Relaxed crystal structures

TiV3C2As2 (P3m1), relaxed in r2SCAN:
{"group": "P3m1", "cell": {"a": 3.132, "c": 11.401}, "sites": [["Ti", "1a", 0, 0, 0], ["V", "1a", 0, 0, 0.3201], ["V", "1b", "1/3", "2/3", 0.5006], ["V", "1b", "1/3", "2/3", 0.8108], ["C", "1c", "2/3", "1/3", 0.4109], ["C", "1c", "2/3", "1/3", 0.9013], ["As", "1a", 0, 0, 0.6559], ["As", "1b", "1/3", "2/3", 0.1673]]}

TiV3C2As2 (P3m1), relaxed in PBEsol:
{"group": "P3m1", "cell": {"a": 3.097, "c": 11.396}, "sites": [["Ti", "1a", 0, 0, 0], ["V", "1a", 0, 0, 0.3204], ["V", "1b", "1/3", "2/3", 0.5005], ["V", "1b", "1/3", "2/3", 0.8115], ["C", "1c", "2/3", "1/3", 0.4108], ["C", "1c", "2/3", "1/3", 0.9012], ["As", "1a", 0, 0, 0.6561], ["As", "1b", "1/3", "2/3", 0.1672]]}

Ti3VMo (P21/m), no spin, relaxed in r2SCAN:
{"group": "P2_1/m", "cell": {"a": 5.23, "b": 4.482, "c": 6.938, "beta": 102.15}, "sites": [["Ti", "2e", 0.1735, 0.25, 0.0291], ["Ti", "2e", 0.326, 0.25, 0.4505], ["Ti", "2e", 0.7452, 0.25, 0.2469], ["V", "2e", 0.5889, 0.25, 0.828], ["Mo", "2e", 0.9447, 0.25, 0.657]]}

Ti3VMo (C2/m), relaxed in r2SCAN:
{"group": "C2/m", "cell": {"a": 9.548, "b": 4.468, "c": 7.847, "beta": 105.88}, "sites": [["Ti", "4i", 0.1554, 0, 0.0497], ["V", "4i", 0.4682, 0, 0.1507], ["Mo", "4i", 0.7394, 0, 0.2481], ["Ti", "4i", 0.0242, 0, 0.3378], ["Ti", "4i", 0.3453, 0, 0.4429]]}
